Relaxed structures from a DFT study of the fcc Cu(111) / 12 H atoms per nm² / fcc Cu(111) junction

They can include metastable forms and reference structures, such as a clean host or a free molecule. Learned potentials proposed many of the starting structures, and made any amorphous part.

The stack (Cu120H8), relaxed in r2SCAN under constraints:
128
Lattice="8.7588 0 0 -4.3794 7.5854 0 0 0 32" pbc="T T F"
Cu 2.92 0 6.5
Cu 7.299 0 6.5
Cu 0.73 1.264 6.5
Cu 5.109 1.264 6.5
Cu -1.46 2.528 6.5
Cu 2.92 2.528 6.5
Cu 0.73 3.793 6.5
Cu 5.109 3.793 6.5
Cu -1.46 5.057 6.5
Cu 2.92 5.057 6.5
Cu -3.65 6.321 6.5
Cu 0.73 6.321 6.5
Cu 1.46 0 8.564
Cu 5.839 0 8.564
Cu -0.73 1.264 8.564
Cu 3.65 1.264 8.564
Cu 1.46 2.528 8.564
Cu 5.839 2.528 8.564
Cu -0.73 3.793 8.564
Cu 3.65 3.793 8.564
Cu -2.92 5.057 8.564
Cu 1.46 5.057 8.564
Cu -0.73 6.321 8.564
Cu 3.65 6.321 8.564
Cu 4.388 0 10.63
Cu 2.196 1.263 10.614
Cu 6.572 1.265 10.623
Cu 0.005 2.531 10.614
Cu 4.388 2.525 10.623
Cu -2.184 3.797 10.623
Cu 2.196 3.793 10.623
Cu 0.003 5.06 10.631
Cu 4.38 5.055 10.623
Cu -2.185 6.32 10.623
Cu 2.193 6.318 10.631
Cu -4.376 7.585 10.614
Cu 2.931 0 12.683
Cu 0.738 1.264 12.667
Cu 5.128 1.262 12.707
Cu -1.448 2.538 12.678
Cu 2.936 2.521 12.678
Cu 0.738 3.794 12.682
Cu 5.119 3.793 12.684
Cu 2.921 5.05 12.705
Cu -1.454 5.067 12.705
Cu 0.739 6.321 12.712
Cu 5.109 6.319 12.679
Cu 2.929 7.583 12.682
Cu -0.729 1.272 14.725
Cu 1.473 2.527 14.725
Cu -2.92 7.579 14.726
Cu 3.694 1.25 14.768
Cu 5.847 2.519 14.764
Cu -0.731 3.834 14.77
Cu 3.647 3.796 14.765
Cu -2.904 5.063 14.764
Cu 1.464 5.071 14.799
Cu -0.708 6.317 14.799
Cu 3.625 6.293 14.77
Cu 1.456 7.574 14.799
H 0.737 1.265 15.896
H -1.465 2.539 15.896
H 2.939 2.539 15.896
H 0.737 3.829 15.896
H 5.116 3.786 15.896
H -3.642 6.309 15.895
H -1.423 7.569 15.895
H 2.897 7.569 15.897
Cu 6.539 1.251 17.024
Cu 4.386 2.52 17.028
Cu -2.173 3.797 17.027
Cu 2.205 3.835 17.022
Cu 0.01 5.072 16.993
Cu 4.378 5.064 17.027
Cu -2.151 6.294 17.022
Cu 2.182 6.318 16.993
Cu 0.018 7.575 16.992
Cu 2.202 1.273 17.066
Cu 0.001 2.528 17.067
Cu -4.365 7.58 17.066
Cu 2.924 -0.001 19.11
Cu 7.302 0.002 19.109
Cu 0.736 1.266 19.125
Cu 5.105 1.263 19.085
Cu 2.922 2.539 19.113
Cu 7.297 2.523 19.113
Cu 0.736 3.795 19.109
Cu 5.114 3.795 19.108
Cu -1.447 5.051 19.087
Cu 2.928 5.068 19.086
Cu -3.635 6.32 19.113
Cu 0.735 6.322 19.08
Cu 1.471 0.001 21.178
Cu 5.845 0.002 21.161
Cu -0.721 1.265 21.178
Cu 3.661 1.267 21.168
Cu 1.469 2.533 21.178
Cu 5.846 2.527 21.169
Cu -0.721 3.795 21.168
Cu 3.658 3.799 21.169
Cu -2.905 5.057 21.168
Cu 1.471 5.062 21.161
Cu -0.718 6.32 21.161
Cu 3.659 6.322 21.168
Cu 0.015 0.003 23.227
Cu 4.395 0.003 23.227
Cu 2.205 1.267 23.227
Cu 6.584 1.267 23.227
Cu 0.015 2.531 23.227
Cu 4.395 2.531 23.227
Cu -2.174 3.795 23.227
Cu 2.205 3.795 23.227
Cu 0.015 5.06 23.227
Cu 4.395 5.06 23.227
Cu -2.175 6.324 23.227
Cu 2.205 6.324 23.227
Cu 2.935 0.003 25.292
Cu 7.314 0.003 25.292
Cu 0.745 1.267 25.292
Cu 5.125 1.267 25.292
Cu -1.445 2.531 25.292
Cu 2.935 2.531 25.292
Cu 0.745 3.795 25.292
Cu 5.125 3.795 25.292
Cu -1.445 5.06 25.292
Cu 2.935 5.06 25.292
Cu -3.634 6.324 25.292
Cu 0.745 6.324 25.292

The stack (Cu120H8), relaxed in r2SCAN under constraints:
128
Lattice="8.7588 0 0 -4.3794 7.5854 0 0 0 32" pbc="T T F"
Cu 2.92 0 6.5
Cu 7.299 0 6.5
Cu 0.73 1.264 6.5
Cu 5.109 1.264 6.5
Cu -1.46 2.528 6.5
Cu 2.92 2.528 6.5
Cu 0.73 3.793 6.5
Cu 5.109 3.793 6.5
Cu -1.46 5.057 6.5
Cu 2.92 5.057 6.5
Cu -3.65 6.321 6.5
Cu 0.73 6.321 6.5
Cu 1.46 0 8.564
Cu 5.839 0 8.564
Cu -0.73 1.264 8.564
Cu 3.65 1.264 8.564
Cu 1.46 2.528 8.564
Cu 5.839 2.528 8.564
Cu -0.73 3.793 8.564
Cu 3.65 3.793 8.564
Cu -2.92 5.057 8.564
Cu 1.46 5.057 8.564
Cu -0.73 6.321 8.564
Cu 3.65 6.321 8.564
Cu 0.006 0.001 10.623
Cu 4.386 0.002 10.621
Cu 2.192 1.267 10.623
Cu 6.571 1.262 10.625
Cu 0.005 2.527 10.62
Cu 4.386 2.528 10.631
Cu -2.188 3.792 10.622
Cu 2.197 3.795 10.624
Cu 0.004 5.057 10.614
Cu 4.384 5.055 10.629
Cu -2.185 6.323 10.616
Cu 2.198 6.318 10.622
Cu 2.926 0.006 12.678
Cu 0.736 1.269 12.698
Cu 5.12 1.262 12.704
Cu -1.457 2.524 12.68
Cu 2.927 2.531 12.689
Cu 0.738 3.796 12.677
Cu 5.12 3.788 12.706
Cu -1.456 5.06 12.674
Cu 2.933 5.052 12.706
Cu -3.635 6.324 12.685
Cu 0.743 6.318 12.676
Cu 2.931 7.581 12.685
Cu -0.738 3.791 14.726
Cu -0.725 6.331 14.724
Cu 1.457 0.032 14.764
Cu 5.842 0.006 14.763
Cu -0.712 1.261 14.763
Cu 3.676 1.276 14.768
Cu 1.45 2.525 14.766
Cu 5.822 2.52 14.796
Cu 3.675 3.801 14.797
Cu 5.828 5.037 14.767
Cu 1.491 5.055 14.759
Cu 3.659 6.297 14.768
H 2.93 0.021 15.893
H 2.941 2.55 15.893
H 7.29 2.523 15.894
H 0.747 3.791 15.896
H -1.469 5.052 15.895
H 0.745 6.335 15.894
H 5.103 6.314 15.893
H 2.92 7.578 15.893
Cu 0.007 0.018 17.022
Cu 4.394 0.032 17.025
Cu 2.182 1.26 17.024
Cu 6.552 1.287 17.019
Cu 0.027 2.511 17.023
Cu 4.4 2.548 16.985
Cu 2.214 3.81 17.021
Cu 6.549 3.794 17.023
Cu 4.367 5.047 16.995
Cu 2.198 6.323 17.027
Cu 0.014 5.059 17.062
Cu -2.192 6.318 17.063
Cu 2.924 0.005 19.11
Cu 7.298 0.013 19.102
Cu 0.734 1.268 19.089
Cu 5.109 1.279 19.082
Cu -1.453 2.539 19.103
Cu 2.923 2.533 19.099
Cu 0.735 3.796 19.11
Cu 5.107 3.803 19.081
Cu -1.458 5.059 19.113
Cu 2.92 5.068 19.083
Cu 0.729 6.334 19.112
Cu 5.103 6.326 19.107
Cu 1.465 0.009 21.167
Cu 5.844 0.013 21.165
Cu -0.722 1.273 21.164
Cu 3.658 1.274 21.163
Cu 1.466 2.534 21.165
Cu 5.843 2.538 21.159
Cu -0.723 3.8 21.171
Cu 3.656 3.803 21.157
Cu -2.916 5.063 21.166
Cu 1.469 5.066 21.167
Cu -0.724 6.329 21.174
Cu 3.652 6.329 21.164
Cu 0.012 0.009 23.223
Cu 4.391 0.009 23.223
Cu 2.201 1.274 23.223
Cu 6.581 1.274 23.223
Cu 0.012 2.538 23.223
Cu 4.391 2.538 23.223
Cu -2.178 3.802 23.223
Cu 2.201 3.802 23.223
Cu 0.012 5.066 23.223
Cu 4.391 5.066 23.223
Cu -2.178 6.331 23.223
Cu 2.201 6.331 23.223
Cu 2.931 0.009 25.288
Cu 7.311 0.009 25.288
Cu 0.741 1.274 25.288
Cu 5.121 1.274 25.288
Cu -1.448 2.538 25.288
Cu 2.931 2.538 25.288
Cu 0.741 3.802 25.288
Cu 5.121 3.802 25.288
Cu -1.448 5.066 25.288
Cu 2.931 5.066 25.288
Cu -3.638 6.331 25.288
Cu 0.741 6.331 25.288

The stack (Cu120H8), relaxed in r2SCAN under constraints:
128
Lattice="8.7588 0 0 -4.3794 7.5854 0 0 0 32" pbc="T T F"
Cu 2.92 0 6.5
Cu 7.299 0 6.5
Cu 0.73 1.264 6.5
Cu 5.109 1.264 6.5
Cu -1.46 2.528 6.5
Cu 2.92 2.528 6.5
Cu 0.73 3.793 6.5
Cu 5.109 3.793 6.5
Cu -1.46 5.057 6.5
Cu 2.92 5.057 6.5
Cu -3.65 6.321 6.5
Cu 0.73 6.321 6.5
Cu 1.46 0 8.564
Cu 5.839 0 8.564
Cu -0.73 1.264 8.564
Cu 3.65 1.264 8.564
Cu 1.46 2.528 8.564
Cu 5.839 2.528 8.564
Cu -0.73 3.793 8.564
Cu 3.65 3.793 8.564
Cu -2.92 5.057 8.564
Cu 1.46 5.057 8.564
Cu -0.73 6.321 8.564
Cu 3.65 6.321 8.564
Cu 2.198 1.261 10.621
Cu 6.574 1.266 10.616
Cu 0.008 2.527 10.614
Cu 4.387 2.531 10.614
Cu -2.182 3.797 10.621
Cu 2.195 3.792 10.616
Cu 0.003 5.058 10.631
Cu 4.384 5.061 10.623
Cu -2.186 6.321 10.638
Cu 2.189 6.321 10.622
Cu -4.375 7.582 10.623
Cu 0.003 7.585 10.631
Cu 0.745 1.255 12.677
Cu 5.123 1.269 12.681
Cu -1.441 2.531 12.674
Cu 2.938 2.527 12.674
Cu 0.743 3.789 12.681
Cu 5.124 3.803 12.677
Cu -1.451 5.06 12.712
Cu 2.92 5.06 12.68
Cu -3.646 6.322 12.71
Cu 0.728 6.322 12.707
Cu -1.451 7.584 12.712
Cu 2.92 7.584 12.68
Cu -0.716 1.254 14.727
Cu 1.484 2.509 14.726
Cu 5.863 2.549 14.726
Cu 3.664 3.804 14.727
Cu 3.658 1.24 14.765
Cu -0.721 3.818 14.765
Cu -2.896 5.093 14.804
Cu 1.436 5.076 14.77
Cu -0.739 6.322 14.831
Cu 3.656 6.322 14.764
Cu -2.896 7.551 14.804
Cu 1.436 7.568 14.77
H 0.758 1.239 15.894
H 5.103 1.239 15.901
H 2.931 2.503 15.897
H -1.449 2.558 15.898
H 0.723 3.822 15.901
H 5.138 3.822 15.894
H 2.93 5.071 15.897
H 2.93 7.575 15.897
Cu 2.202 1.241 17.03
Cu -2.177 3.82 17.03
Cu -0.002 5.094 16.991
Cu 4.425 5.077 17.024
Cu -2.159 6.323 16.963
Cu 2.205 6.323 17.031
Cu -4.334 7.569 17.024
Cu -0.002 7.552 16.991
Cu 6.576 1.255 17.067
Cu 4.377 2.511 17.068
Cu -0.003 2.55 17.069
Cu 2.197 3.806 17.067
Cu 2.933 0 19.083
Cu 7.32 0 19.114
Cu 0.738 1.272 19.114
Cu 5.116 1.257 19.118
Cu -1.457 2.533 19.121
Cu 2.922 2.529 19.121
Cu 0.736 3.805 19.118
Cu 5.117 3.791 19.114
Cu -1.447 5.062 19.083
Cu 2.941 5.062 19.114
Cu -3.626 6.324 19.087
Cu 0.747 6.324 19.085
Cu 1.478 0.002 21.164
Cu 5.857 0 21.171
Cu -0.713 1.269 21.179
Cu 3.663 1.263 21.174
Cu 1.474 2.534 21.18
Cu 5.853 2.529 21.18
Cu -0.716 3.8 21.174
Cu 3.666 3.794 21.179
Cu -2.901 5.061 21.164
Cu 1.477 5.063 21.171
Cu -0.712 6.324 21.156
Cu 3.672 6.324 21.172
Cu 0.022 0.004 23.23
Cu 4.402 0.004 23.23
Cu 2.212 1.268 23.23
Cu 6.591 1.268 23.23
Cu 0.022 2.532 23.23
Cu 4.402 2.532 23.23
Cu -2.168 3.796 23.23
Cu 2.212 3.796 23.23
Cu 0.022 5.06 23.23
Cu 4.402 5.06 23.23
Cu -2.168 6.325 23.23
Cu 2.212 6.325 23.23
Cu 2.942 0.004 25.295
Cu 7.321 0.004 25.295
Cu 0.752 1.268 25.295
Cu 5.131 1.268 25.295
Cu -1.438 2.532 25.295
Cu 2.942 2.532 25.295
Cu 0.752 3.796 25.295
Cu 5.131 3.796 25.295
Cu -1.438 5.06 25.295
Cu 2.942 5.06 25.295
Cu -3.627 6.325 25.295
Cu 0.752 6.325 25.295

The stack (Cu120H8), relaxed in r2SCAN under constraints:
128
Lattice="8.7588 0 0 -4.3794 7.5854 0 0 0 32" pbc="T T F"
Cu 2.92 0 6.5
Cu 7.299 0 6.5
Cu 0.73 1.264 6.5
Cu 5.109 1.264 6.5
Cu -1.46 2.528 6.5
Cu 2.92 2.528 6.5
Cu 0.73 3.793 6.5
Cu 5.109 3.793 6.5
Cu -1.46 5.057 6.5
Cu 2.92 5.057 6.5
Cu -3.65 6.321 6.5
Cu 0.73 6.321 6.5
Cu 1.46 0 8.564
Cu 5.839 0 8.564
Cu -0.73 1.264 8.564
Cu 3.65 1.264 8.564
Cu 1.46 2.528 8.564
Cu 5.839 2.528 8.564
Cu -0.73 3.793 8.564
Cu 3.65 3.793 8.564
Cu -2.92 5.057 8.564
Cu 1.46 5.057 8.564
Cu -0.73 6.321 8.564
Cu 3.65 6.321 8.564
Cu 0.008 0.003 10.623
Cu 2.193 1.266 10.622
Cu 6.575 1.264 10.617
Cu 0.006 2.529 10.63
Cu 4.384 2.531 10.622
Cu -2.189 3.791 10.623
Cu 2.193 3.796 10.632
Cu 0.004 5.054 10.622
Cu 4.382 5.056 10.63
Cu -2.185 6.319 10.617
Cu 2.198 6.32 10.622
Cu 0.005 7.584 10.611
Cu 7.317 0.004 12.681
Cu 0.746 1.272 12.704
Cu 5.121 1.263 12.672
Cu -1.456 2.526 12.686
Cu 2.926 2.534 12.686
Cu 0.737 3.796 12.708
Cu 5.109 3.791 12.703
Cu -1.458 5.05 12.681
Cu 2.926 5.06 12.708
Cu -3.635 6.324 12.686
Cu 0.741 6.318 12.673
Cu -1.451 7.582 12.672
Cu 3.653 1.266 14.725
Cu -0.724 6.306 14.725
Cu 1.478 7.576 14.724
Cu 1.466 0.026 14.762
Cu -0.689 1.273 14.768
Cu 1.451 2.548 14.803
Cu 5.823 2.542 14.765
Cu -0.712 3.782 14.768
Cu 3.65 3.815 14.798
Cu 1.476 5.04 14.793
Cu 5.82 5.029 14.772
Cu 3.66 6.307 14.766
H 2.917 0.01 15.897
H 5.114 1.279 15.896
H -1.44 2.532 15.894
H 2.91 2.559 15.895
H -1.445 5.041 15.894
H 0.749 6.3 15.895
H 5.103 6.317 15.894
H 2.941 7.565 15.893
Cu 0.001 0.007 17.026
Cu 2.164 1.268 17.023
Cu 0.032 2.528 16.992
Cu 4.403 2.564 17.019
Cu -2.185 3.803 17.027
Cu 2.194 3.796 16.986
Cu 0.035 5.037 17.02
Cu 4.377 5.036 16.994
Cu 2.202 6.289 17.025
Cu 4.382 0.012 17.065
Cu 6.58 1.274 17.063
Cu -2.189 6.326 17.063
Cu 2.922 0.006 19.117
Cu 0.729 1.263 19.086
Cu 5.113 1.271 19.116
Cu -1.448 2.535 19.109
Cu 2.927 2.527 19.098
Cu 0.741 3.79 19.081
Cu 5.121 3.798 19.087
Cu -1.446 5.06 19.109
Cu 2.927 5.051 19.08
Cu 0.734 6.324 19.111
Cu 5.107 6.319 19.108
Cu 2.92 7.581 19.109
Cu 1.467 0.003 21.169
Cu 5.849 0.003 21.175
Cu -0.718 1.265 21.166
Cu 3.659 1.269 21.173
Cu 1.468 2.529 21.158
Cu 5.85 2.534 21.169
Cu -0.715 3.795 21.165
Cu 3.661 3.796 21.158
Cu -2.909 5.058 21.167
Cu 1.472 5.056 21.16
Cu -0.719 6.324 21.175
Cu 3.657 6.319 21.166
Cu 0.016 0.003 23.225
Cu 4.395 0.003 23.225
Cu 2.205 1.267 23.225
Cu 6.585 1.267 23.225
Cu 0.016 2.531 23.225
Cu 4.395 2.531 23.225
Cu -2.174 3.796 23.225
Cu 2.205 3.796 23.225
Cu 0.016 5.06 23.225
Cu 4.395 5.06 23.225
Cu -2.174 6.324 23.225
Cu 2.205 6.324 23.225
Cu 2.935 0.003 25.289
Cu 7.315 0.003 25.289
Cu 0.746 1.267 25.289
Cu 5.125 1.267 25.289
Cu -1.444 2.531 25.289
Cu 2.935 2.531 25.289
Cu 0.746 3.796 25.289
Cu 5.125 3.796 25.289
Cu -1.444 5.06 25.289
Cu 2.935 5.06 25.289
Cu -3.634 6.324 25.289
Cu 0.746 6.324 25.289

The stack (Cu120H8), relaxed in r2SCAN under constraints:
128
Lattice="8.7588 0 0 -4.3794 7.5854 0 0 0 32" pbc="T T F"
Cu 2.92 0 6.5
Cu 7.299 0 6.5
Cu 0.73 1.264 6.5
Cu 5.109 1.264 6.5
Cu -1.46 2.528 6.5
Cu 2.92 2.528 6.5
Cu 0.73 3.793 6.5
Cu 5.109 3.793 6.5
Cu -1.46 5.057 6.5
Cu 2.92 5.057 6.5
Cu -3.65 6.321 6.5
Cu 0.73 6.321 6.5
Cu 1.46 0 8.564
Cu 5.839 0 8.564
Cu -0.73 1.264 8.564
Cu 3.65 1.264 8.564
Cu 1.46 2.528 8.564
Cu 5.839 2.528 8.564
Cu -0.73 3.793 8.564
Cu 3.65 3.793 8.564
Cu -2.92 5.057 8.564
Cu 1.46 5.057 8.564
Cu -0.73 6.321 8.564
Cu 3.65 6.321 8.564
Cu 0.004 0.004 10.622
Cu 2.194 1.263 10.637
Cu 6.57 1.265 10.616
Cu 0.007 2.526 10.622
Cu 4.38 2.528 10.623
Cu -2.185 3.794 10.612
Cu 2.198 3.788 10.624
Cu 0.008 5.055 10.622
Cu 4.384 5.06 10.614
Cu -2.183 6.324 10.623
Cu 2.191 6.321 10.622
Cu 0.002 7.581 10.631
Cu 7.298 0.007 12.679
Cu 0.737 1.264 12.708
Cu 5.111 1.262 12.685
Cu -1.454 2.527 12.673
Cu 2.932 2.523 12.712
Cu 0.75 3.784 12.684
Cu 5.117 3.799 12.671
Cu -1.446 5.057 12.675
Cu 2.932 5.056 12.678
Cu -3.639 6.331 12.678
Cu 0.738 6.314 12.703
Cu -1.451 7.58 12.714
Cu 5.831 2.534 14.727
Cu -0.709 3.787 14.726
Cu -2.908 5.076 14.724
Cu 3.65 6.34 14.727
Cu 1.479 0.031 14.802
Cu 3.626 1.248 14.813
Cu -0.713 1.271 14.761
Cu 1.49 2.494 14.806
Cu 3.649 3.776 14.76
Cu 1.468 5.06 14.763
Cu -0.71 6.329 14.791
Cu 1.433 7.565 14.77
H 7.311 0.003 15.896
H 5.084 1.251 15.892
H -1.441 2.527 15.895
H 0.755 3.786 15.894
H 5.106 3.79 15.897
H 2.917 5.041 15.898
H -1.442 5.091 15.897
H -3.622 6.355 15.895
Cu 0.044 0.018 17.023
Cu 4.376 0.008 16.995
Cu 2.2 1.276 16.972
Cu 0.033 2.517 17.025
Cu 4.361 2.521 17.028
Cu 2.191 3.781 17.024
Cu 0.008 5.106 17.022
Cu 2.179 6.326 17.029
Cu -2.163 6.36 17.018
Cu 6.6 1.259 17.064
Cu -2.178 3.793 17.066
Cu 4.384 5.045 17.065
Cu 2.928 0.015 19.083
Cu 7.317 0 19.112
Cu 0.743 1.272 19.089
Cu 5.12 1.272 19.108
Cu -1.445 2.536 19.118
Cu 2.923 2.536 19.086
Cu 0.73 3.808 19.103
Cu 5.116 3.792 19.121
Cu -1.455 5.068 19.111
Cu 2.922 5.064 19.113
Cu -3.639 6.324 19.109
Cu 0.736 6.339 19.088
Cu 1.475 0.01 21.162
Cu 5.853 0.007 21.168
Cu -0.713 1.271 21.172
Cu 3.66 1.274 21.161
Cu 1.473 2.537 21.161
Cu 5.854 2.535 21.177
Cu -0.717 3.804 21.174
Cu 3.66 3.798 21.172
Cu -2.907 5.064 21.177
Cu 1.47 5.068 21.169
Cu -0.716 6.334 21.164
Cu 3.664 6.327 21.175
Cu 0.018 0.009 23.227
Cu 4.398 0.009 23.227
Cu 2.208 1.273 23.227
Cu 6.587 1.273 23.227
Cu 0.018 2.538 23.227
Cu 4.398 2.538 23.227
Cu -2.171 3.802 23.227
Cu 2.208 3.802 23.227
Cu 0.018 5.066 23.227
Cu 4.398 5.066 23.227
Cu -2.171 6.33 23.227
Cu 2.208 6.33 23.227
Cu 2.938 0.009 25.292
Cu 7.317 0.009 25.292
Cu 0.748 1.273 25.292
Cu 5.128 1.273 25.292
Cu -1.441 2.538 25.292
Cu 2.938 2.538 25.292
Cu 0.748 3.802 25.292
Cu 5.128 3.802 25.292
Cu -1.441 5.066 25.292
Cu 2.938 5.066 25.292
Cu -3.631 6.33 25.292
Cu 0.748 6.33 25.292

The stack (Cu120H8), relaxed in r2SCAN under constraints:
128
Lattice="8.7588 0 0 -4.3794 7.5854 0 0 0 32" pbc="T T F"
Cu 2.92 0 6.5
Cu 7.299 0 6.5
Cu 0.73 1.264 6.5
Cu 5.109 1.264 6.5
Cu -1.46 2.528 6.5
Cu 2.92 2.528 6.5
Cu 0.73 3.793 6.5
Cu 5.109 3.793 6.5
Cu -1.46 5.057 6.5
Cu 2.92 5.057 6.5
Cu -3.65 6.321 6.5
Cu 0.73 6.321 6.5
Cu 1.46 0 8.564
Cu 5.839 0 8.564
Cu -0.73 1.264 8.564
Cu 3.65 1.264 8.564
Cu 1.46 2.528 8.564
Cu 5.839 2.528 8.564
Cu -0.73 3.793 8.564
Cu 3.65 3.793 8.564
Cu -2.92 5.057 8.564
Cu 1.46 5.057 8.564
Cu -0.73 6.321 8.564
Cu 3.65 6.321 8.564
Cu 0.006 0.003 10.624
Cu 2.192 1.264 10.62
Cu 6.576 1.266 10.624
Cu 0.004 2.529 10.629
Cu 4.383 2.526 10.616
Cu -2.184 3.79 10.62
Cu 2.196 3.796 10.624
Cu 0.007 5.059 10.624
Cu 4.382 5.057 10.62
Cu -2.186 6.319 10.616
Cu 2.194 6.321 10.629
Cu 0.006 7.583 10.62
Cu 7.312 0.006 12.689
Cu 0.739 1.267 12.701
Cu 5.121 1.264 12.68
Cu -1.449 2.53 12.702
Cu 2.927 2.53 12.68
Cu 0.743 3.799 12.689
Cu 5.115 3.786 12.675
Cu -1.448 5.057 12.68
Cu 2.928 5.059 12.701
Cu -3.642 6.323 12.68
Cu 0.741 6.322 12.702
Cu -1.455 7.579 12.675
Cu 3.65 1.254 14.727
Cu 5.839 5.047 14.726
Cu 1.45 0.017 14.76
Cu -0.709 1.29 14.793
Cu 1.452 2.519 14.768
Cu 5.867 2.523 14.759
Cu -0.725 3.776 14.768
Cu 3.639 3.809 14.76
Cu 1.481 5.083 14.793
Cu -0.702 6.316 14.759
Cu 3.642 6.312 14.769
Cu 1.464 7.569 14.768
H 2.929 0.006 15.892
H 7.309 0.006 15.892
H 5.132 1.257 15.892
H 2.917 2.547 15.893
H 0.74 3.798 15.892
H 5.12 3.799 15.892
H -1.437 5.05 15.892
H -3.653 6.34 15.893
Cu 0.015 0.027 17.016
Cu 2.182 1.28 17.025
Cu 6.596 1.284 17.016
Cu -0.001 2.513 16.992
Cu -2.16 3.787 17.024
Cu 2.205 3.82 17.016
Cu 0.027 5.077 17.016
Cu 4.372 5.073 17.025
Cu 2.188 6.306 16.992
Cu 0.03 7.579 17.024
Cu 4.399 2.549 17.058
Cu -2.17 6.342 17.058
Cu 2.934 0.018 19.109
Cu 7.306 0.005 19.095
Cu 0.739 1.274 19.083
Cu 5.122 1.274 19.105
Cu -1.448 2.537 19.083
Cu 2.928 2.54 19.105
Cu 0.736 3.798 19.095
Cu 5.124 3.811 19.109
Cu -1.447 5.067 19.105
Cu 2.929 5.067 19.083
Cu -3.641 6.333 19.105
Cu 0.741 6.33 19.083
Cu 1.474 0.014 21.164
Cu 5.854 0.009 21.16
Cu -0.714 1.276 21.156
Cu 3.666 1.278 21.169
Cu 1.473 2.539 21.16
Cu 5.858 2.541 21.164
Cu -0.715 3.802 21.16
Cu 3.664 3.807 21.164
Cu -2.903 5.071 21.169
Cu 1.476 5.069 21.156
Cu -0.712 6.333 21.164
Cu 3.663 6.331 21.161
Cu 0.021 0.013 23.22
Cu 4.401 0.013 23.22
Cu 2.211 1.277 23.22
Cu 6.59 1.277 23.22
Cu 0.021 2.541 23.22
Cu 4.401 2.541 23.22
Cu -2.168 3.806 23.22
Cu 2.211 3.806 23.22
Cu 0.021 5.07 23.22
Cu 4.401 5.07 23.22
Cu -2.168 6.334 23.22
Cu 2.211 6.334 23.22
Cu 2.941 0.013 25.285
Cu 7.32 0.013 25.285
Cu 0.751 1.277 25.285
Cu 5.131 1.277 25.285
Cu -1.439 2.541 25.285
Cu 2.941 2.541 25.285
Cu 0.751 3.806 25.285
Cu 5.131 3.806 25.285
Cu -1.439 5.07 25.285
Cu 2.941 5.07 25.285
Cu -3.628 6.334 25.285
Cu 0.751 6.334 25.285

The stack (Cu120H8), relaxed in r2SCAN under constraints:
128
Lattice="8.7588 0 0 -4.3794 7.5854 0 0 0 32" pbc="T T F"
Cu 2.92 0 6.5
Cu 7.299 0 6.5
Cu 0.73 1.264 6.5
Cu 5.109 1.264 6.5
Cu -1.46 2.528 6.5
Cu 2.92 2.528 6.5
Cu 0.73 3.793 6.5
Cu 5.109 3.793 6.5
Cu -1.46 5.057 6.5
Cu 2.92 5.057 6.5
Cu -3.65 6.321 6.5
Cu 0.73 6.321 6.5
Cu 1.46 0 8.564
Cu 5.839 0 8.564
Cu -0.73 1.264 8.564
Cu 3.65 1.264 8.564
Cu 1.46 2.528 8.564
Cu 5.839 2.528 8.564
Cu -0.73 3.793 8.564
Cu 3.65 3.793 8.564
Cu -2.92 5.057 8.564
Cu 1.46 5.057 8.564
Cu -0.73 6.321 8.564
Cu 3.65 6.321 8.564
Cu 0.003 0.001 10.617
Cu 4.384 0.002 10.629
Cu 2.193 1.261 10.625
Cu 6.572 1.269 10.628
Cu 0.004 2.53 10.629
Cu 4.384 2.527 10.623
Cu -2.182 3.793 10.623
Cu 2.192 3.791 10.62
Cu 0.009 5.057 10.624
Cu 4.385 5.057 10.611
Cu -2.182 6.323 10.619
Cu 2.195 6.324 10.617
Cu 2.931 0 12.702
Cu 7.306 0.004 12.683
Cu 0.734 1.259 12.689
Cu 5.115 1.271 12.705
Cu -1.454 2.535 12.706
Cu 2.923 2.521 12.683
Cu 0.739 3.791 12.702
Cu 5.12 3.792 12.676
Cu -1.439 5.059 12.683
Cu 2.928 5.057 12.67
Cu -3.639 6.322 12.67
Cu 0.748 6.324 12.688
Cu 3.649 3.78 14.725
Cu -2.898 5.057 14.723
Cu 3.656 6.321 14.724
Cu 5.833 0.039 14.776
Cu 3.661 1.244 14.791
Cu 8.009 1.296 14.777
Cu 1.442 2.531 14.77
Cu 5.85 2.521 14.788
Cu -0.708 3.78 14.791
Cu 1.462 5.035 14.761
Cu -0.712 6.344 14.77
Cu -2.891 7.577 14.761
H 7.301 0.021 15.89
H 0.743 1.273 15.893
H 2.931 2.505 15.894
H 5.132 3.757 15.897
H -1.436 5.043 15.894
H 2.923 5.045 15.895
H -3.629 6.318 15.893
H 0.731 6.321 15.893
Cu 2.232 1.246 17.017
Cu 6.582 1.256 16.999
Cu 0.013 2.533 16.996
Cu 4.423 2.482 17.01
Cu 6.599 3.739 17.011
Cu 2.185 3.785 17.026
Cu 0.005 5.019 17.018
Cu -2.169 6.328 17.026
Cu 0.002 7.583 16.996
Cu 4.397 5.041 17.063
Cu 2.191 6.306 17.064
Cu -4.355 7.583 17.062
Cu 5.127 1.242 19.082
Cu 0.75 1.257 19.105
Cu -1.441 2.506 19.082
Cu 2.939 2.519 19.099
Cu 0.743 3.778 19.085
Cu 5.126 3.773 19.104
Cu -1.454 5.039 19.099
Cu 2.933 5.041 19.118
Cu -3.634 6.306 19.117
Cu 0.733 6.304 19.104
Cu -1.445 7.572 19.085
Cu 2.933 7.571 19.112
Cu 3.67 1.247 21.158
Cu -0.71 1.251 21.164
Cu 1.48 2.517 21.162
Cu 5.86 2.509 21.159
Cu -0.71 3.776 21.158
Cu 3.67 3.777 21.17
Cu -2.901 5.039 21.171
Cu 1.476 5.041 21.168
Cu -0.715 6.306 21.163
Cu 3.668 6.307 21.176
Cu -2.897 7.572 21.167
Cu 1.476 7.57 21.164
Cu 2.214 1.25 23.223
Cu 6.594 1.25 23.223
Cu 0.025 2.514 23.223
Cu 4.404 2.514 23.223
Cu -2.165 3.778 23.223
Cu 2.214 3.778 23.223
Cu 0.025 5.042 23.223
Cu 4.404 5.042 23.223
Cu -2.165 6.307 23.223
Cu 2.214 6.307 23.223
Cu -4.355 7.571 23.223
Cu 0.025 7.571 23.223
Cu 0.755 1.25 25.287
Cu 5.134 1.25 25.287
Cu -1.435 2.514 25.287
Cu 2.944 2.514 25.287
Cu 0.755 3.778 25.287
Cu 5.134 3.778 25.287
Cu -1.435 5.042 25.287
Cu 2.944 5.042 25.287
Cu -3.625 6.307 25.287
Cu 0.755 6.307 25.287
Cu -1.435 7.571 25.287
Cu 2.944 7.571 25.287
